Relaxed point defects in Tl2Mn2O7 (Fd-3m)

Each is one defect in a periodic cell, named by the atoms that it adds and removes. Nearby atoms may have rearranged, and its site needn't be the most stable one. Unless it was free, the lattice is the bulk crystal's, which may come from another functional.

One interstitial He atom (HeMn4O14Tl4, net moment 12 μB), relaxed in r2SCAN with the lattice free:
23
Lattice="-5.0062 -0.0633 5.0062 0 4.943 4.943 -4.943 0 -4.943" pbc="T T T"
Tl -4.954 2.351 -2.384
O -6.153 0.64 -1.185
O -3.665 1.196 -0.704
Tl -7.437 2.367 0.099
Tl -4.954 4.849 0.115
O -5.649 1.242 1.224
O -8.674 1.129 1.336
O -1.691 1.196 1.27
O -3.665 3.169 1.27
O -6.153 3.65 1.825
Mn -4.925 2.404 2.53
Mn -7.399 4.879 2.53
Tl -2.51 4.849 2.559
O -3.619 1.242 3.254
O -6.169 1.636 3.774
O -8.168 3.634 3.774
O -1.261 3.599 3.809
O -4.22 3.65 3.758
Mn -7.411 2.392 5.017
Mn -4.925 4.879 5.004
O -6.169 3.634 5.773
O -3.619 4.154 6.167
He -5.057 4.746 7.605
